Relaxed structures: P6/mmm TaB2(0001) on Im-3m W(110)

5 cells of TaB2(0001) on 6 of W(110), with [1-100] along [1-1-1]; the film is strained by +2.5% and +0.4% in the plane and −0.9% along its normal. The learned potential PET-MAD placed the film on the substrate, for up to three pairs of terminations. DFT then relaxed up to 6 Å on each side of the interface, with the rest of the substrate held and the rest of the film rigid, and the same atoms of each slab alone.

The interface (40 B, 20 Ta and 36 W atoms), relaxed in r2SCAN+rVV10:
96
Lattice="5.4713 0 0 -2.7356 7.7376 0 0 0 38.4" pbc="T T F"
W 0.913 1.292 6.795
W 3.648 1.292 6.795
W 0.001 3.872 6.795
W 2.737 3.872 6.795
W -0.911 6.451 6.795
W 1.825 6.451 6.795
W 0.001 0.001 8.946
W 2.737 0.001 8.946
W -0.911 2.58 8.946
W 1.825 2.58 8.946
W -1.823 5.16 8.946
W 0.913 5.16 8.946
W 0.912 1.29 11.174
W 3.648 1.29 11.174
W 0 3.869 11.174
W 2.736 3.869 11.174
W -0.912 6.448 11.174
W 1.824 6.448 11.174
W 2.736 0 13.402
W -0.913 2.581 13.409
W 1.824 2.579 13.405
W 0.91 5.159 13.412
W 3.645 5.159 13.404
W 2.734 7.735 13.407
W 0.929 1.284 15.632
W 3.651 1.281 15.635
W -0.006 3.871 15.633
W 2.732 3.872 15.644
W -0.927 6.451 15.642
W 1.817 6.452 15.634
W -0.865 2.503 17.837
W 2.726 0.008 17.885
W 1.895 2.644 17.88
W 3.568 5.128 17.895
W 0.821 5.196 17.871
W -2.69 7.735 17.88
Ta 4.212 0.109 20.307
Ta 1.422 1.586 20.276
Ta 4.184 3.262 20.31
Ta 1.59 4.701 20.336
Ta -1.188 6.316 20.265
B 3.303 1.65 21.843
B 2.426 6.291 21.849
B 0.574 0.097 21.872
B 2.408 0.097 21.873
B -0.339 1.655 21.866
B 0.582 3.187 21.854
B 2.405 3.175 21.883
B -0.306 4.751 21.858
B 3.337 4.756 21.892
B 0.592 6.285 21.863
Ta 4.234 0.1 23.517
Ta 1.497 1.641 23.524
Ta 4.234 3.198 23.522
Ta 1.498 4.743 23.523
Ta -1.24 6.291 23.523
B 0.584 0.099 25.14
B 2.412 0.099 25.14
B -0.324 1.646 25.14
B 3.32 1.647 25.14
B 0.584 3.195 25.14
B 2.412 3.194 25.14
B -0.324 4.741 25.14
B 3.32 4.742 25.14
B 0.584 6.29 25.14
B 2.412 6.289 25.14
Ta 4.234 0.099 26.781
Ta 1.498 1.646 26.781
Ta 4.234 3.194 26.781
Ta 1.498 4.741 26.781
Ta -1.238 6.289 26.781
B 0.585 0.098 28.404
B 2.412 0.099 28.403
B -0.324 1.646 28.403
B 3.32 1.646 28.404
B 0.585 3.193 28.404
B 2.412 3.194 28.403
B -0.324 4.741 28.403
B 3.32 4.741 28.404
B 0.585 6.288 28.404
B 2.412 6.289 28.403
Ta 4.233 0.095 30.021
Ta 1.497 1.643 30.021
Ta 4.233 3.19 30.021
Ta 1.497 4.738 30.021
Ta -1.239 6.285 30.021
B 0.582 0.098 31.63
B 2.414 0.096 31.627
B -0.321 1.643 31.627
B 3.318 1.645 31.63
B 0.582 3.193 31.63
B 2.414 3.191 31.627
B -0.321 4.738 31.627
B 3.318 4.74 31.63
B 0.582 6.288 31.63
B 2.414 6.286 31.627

The strained slab of P6/mmm TaB2(0001) alone (40 B and 20 Ta atoms), relaxed in r2SCAN+rVV10:
60
Lattice="5.4713 0 0 -2.7356 7.7376 0 0 0 25.6" pbc="T T F"
Ta 4.227 0.099 7.201
Ta 1.491 1.647 7.201
Ta 4.227 3.194 7.201
Ta 1.492 4.742 7.201
Ta -1.244 6.289 7.201
B 0.576 0.098 8.682
B 2.407 0.101 8.682
B -0.328 1.648 8.682
B 3.311 1.645 8.682
B 0.576 3.193 8.682
B 2.407 3.196 8.682
B -0.328 4.743 8.682
B 3.311 4.74 8.682
B 0.576 6.288 8.682
B 2.407 6.291 8.682
Ta 4.227 0.099 10.341
Ta 1.491 1.647 10.341
Ta 4.227 3.194 10.341
Ta 1.491 4.742 10.341
Ta -1.244 6.289 10.341
B 0.578 0.099 11.978
B 2.405 0.099 11.978
B -0.33 1.646 11.978
B 3.313 1.647 11.978
B 0.578 3.194 11.978
B 2.405 3.194 11.978
B -0.33 4.741 11.978
B 3.313 4.742 11.978
B 0.578 6.289 11.978
B 2.405 6.289 11.978
Ta 4.227 0.099 13.619
Ta 1.492 1.646 13.619
Ta 4.227 3.194 13.619
Ta 1.491 4.741 13.619
Ta -1.244 6.289 13.619
B 0.578 0.098 15.241
B 2.405 0.099 15.241
B -0.33 1.646 15.241
B 3.314 1.646 15.241
B 0.578 3.193 15.241
B 2.405 3.194 15.241
B -0.33 4.741 15.241
B 3.314 4.741 15.241
B 0.578 6.288 15.241
B 2.405 6.289 15.241
Ta 4.226 0.095 16.859
Ta 1.491 1.643 16.859
Ta 4.226 3.19 16.859
Ta 1.491 4.738 16.859
Ta -1.245 6.285 16.859
B 0.576 0.097 18.468
B 2.408 0.096 18.465
B -0.328 1.643 18.465
B 3.311 1.645 18.468
B 0.576 3.193 18.468
B 2.408 3.191 18.465
B -0.328 4.738 18.465
B 3.311 4.74 18.468
B 0.576 6.287 18.468
B 2.408 6.286 18.465

The interface (40 B, 20 Ta and 36 W atoms), relaxed in r2SCAN+rVV10:
96
Lattice="5.4713 0 0 -2.7356 7.7376 0 0 0 38.4" pbc="T T F"
W 0.913 1.292 6.972
W 3.648 1.292 6.972
W 0.001 3.872 6.972
W 2.737 3.872 6.972
W -0.911 6.451 6.972
W 1.825 6.451 6.972
W 0.001 0.001 9.123
W 2.737 0.001 9.123
W -0.911 2.58 9.123
W 1.825 2.58 9.123
W -1.823 5.16 9.123
W 0.913 5.16 9.123
W 0.912 1.29 11.351
W 3.648 1.29 11.351
W 0 3.869 11.351
W 2.736 3.869 11.351
W -0.912 6.448 11.351
W 1.824 6.448 11.351
W 2.735 0.001 13.585
W -0.912 2.579 13.585
W 1.818 2.581 13.585
W -1.822 5.157 13.586
W 0.909 5.161 13.586
W -2.731 7.736 13.585
W 0.911 1.29 15.822
W 3.647 1.29 15.798
W 0.007 3.876 15.836
W 2.734 3.863 15.81
W -0.921 6.442 15.836
W 1.823 6.455 15.81
W 5.447 0.01 18.049
W 1.846 2.571 18.049
W 3.649 5.145 18.019
W 0.906 5.173 18.016
W 2.755 0.012 18.07
W 4.538 2.569 18.069
B -0.042 4.338 19.949
B -0.865 5.989 19.947
B -0.017 1.33 20.008
B 1.845 1.258 20.009
B 1.872 4.33 19.966
B 2.691 5.997 19.967
B 2.83 2.797 20.064
B 1.733 7.529 20.066
B -0.89 2.817 20.254
B -0.018 7.508 20.256
Ta 3.627 4.4 21.731
Ta 0.936 5.927 21.733
Ta 3.649 1.295 21.813
Ta 0.912 2.844 21.764
Ta -1.821 7.483 21.765
B 0.002 1.296 23.343
B 1.825 1.293 23.343
B 0.002 4.389 23.327
B 1.831 4.39 23.341
B -0.911 5.938 23.327
B 2.732 5.937 23.341
B -0.903 2.853 23.356
B 2.744 2.856 23.351
B -0.006 7.474 23.357
B 1.819 7.471 23.352
Ta 3.649 1.295 24.968
Ta 0.914 2.842 24.968
Ta 3.649 4.39 24.968
Ta 0.914 5.937 24.968
Ta -1.822 7.485 24.968
B 0 1.295 26.608
B 1.827 1.295 26.609
B -0.908 2.842 26.609
B 2.736 2.843 26.608
B 0 4.39 26.608
B 1.827 4.39 26.609
B -0.908 5.937 26.609
B 2.736 5.938 26.608
B 0 7.485 26.608
B 1.827 7.484 26.609
Ta 3.648 1.293 28.241
Ta 0.912 2.84 28.241
Ta 3.648 4.388 28.241
Ta 0.912 5.935 28.241
Ta -1.823 7.483 28.241
B 0 1.293 29.915
B 1.825 1.294 29.915
B -0.911 2.841 29.915
B 2.736 2.841 29.915
B 0 4.388 29.915
B 1.824 4.389 29.915
B -0.911 5.936 29.915
B 2.736 5.936 29.915
B 0 7.483 29.915
B 1.824 7.484 29.915
Ta 3.65 1.293 31.455
Ta 0.914 2.841 31.455
Ta 3.65 4.388 31.455
Ta 0.914 5.936 31.455
Ta -1.821 7.483 31.455

The strained slab of P6/mmm TaB2(0001) alone (40 B and 20 Ta atoms), relaxed in r2SCAN+rVV10:
60
Lattice="5.4713 0 0 -2.7356 7.7376 0 0 0 25.6" pbc="T T F"
B -0.003 1.296 7.114
B 1.827 1.297 7.115
B -0.908 2.846 7.115
B 2.734 2.843 7.114
B -0.002 4.392 7.114
B 1.828 4.392 7.115
B -0.909 5.941 7.115
B 2.733 5.938 7.114
B -0.002 7.486 7.114
B 1.828 7.488 7.115
Ta 3.648 1.297 8.755
Ta 0.913 2.844 8.755
Ta 3.648 4.392 8.755
Ta 0.913 5.939 8.755
Ta -1.823 7.487 8.755
B -0.004 1.294 10.347
B 1.829 1.3 10.347
B -0.907 2.848 10.347
B 2.732 2.841 10.347
B -0.004 4.389 10.347
B 1.829 4.395 10.347
B -0.907 5.942 10.347
B 2.732 5.936 10.347
B -0.004 7.484 10.347
B 1.829 7.49 10.347
Ta 3.648 1.297 11.981
Ta 0.913 2.844 11.981
Ta 3.648 4.392 11.981
Ta 0.913 5.939 11.981
Ta -1.823 7.487 11.981
B -0.001 1.297 13.621
B 1.826 1.297 13.622
B -0.909 2.844 13.622
B 2.735 2.845 13.621
B -0.001 4.392 13.621
B 1.827 4.392 13.622
B -0.909 5.939 13.622
B 2.735 5.94 13.621
B -0.001 7.487 13.621
B 1.826 7.487 13.622
Ta 3.647 1.295 15.254
Ta 0.911 2.842 15.254
Ta 3.647 4.39 15.254
Ta 0.911 5.938 15.254
Ta -1.824 7.485 15.254
B -0.001 1.295 16.928
B 1.824 1.296 16.928
B -0.912 2.844 16.928
B 2.735 2.843 16.928
B -0.001 4.39 16.928
B 1.824 4.391 16.928
B -0.912 5.939 16.928
B 2.735 5.938 16.928
B -0.001 7.485 16.928
B 1.824 7.486 16.928
Ta 3.649 1.296 18.468
Ta 0.913 2.843 18.468
Ta 3.649 4.391 18.468
Ta 0.913 5.938 18.468
Ta -1.822 7.486 18.468
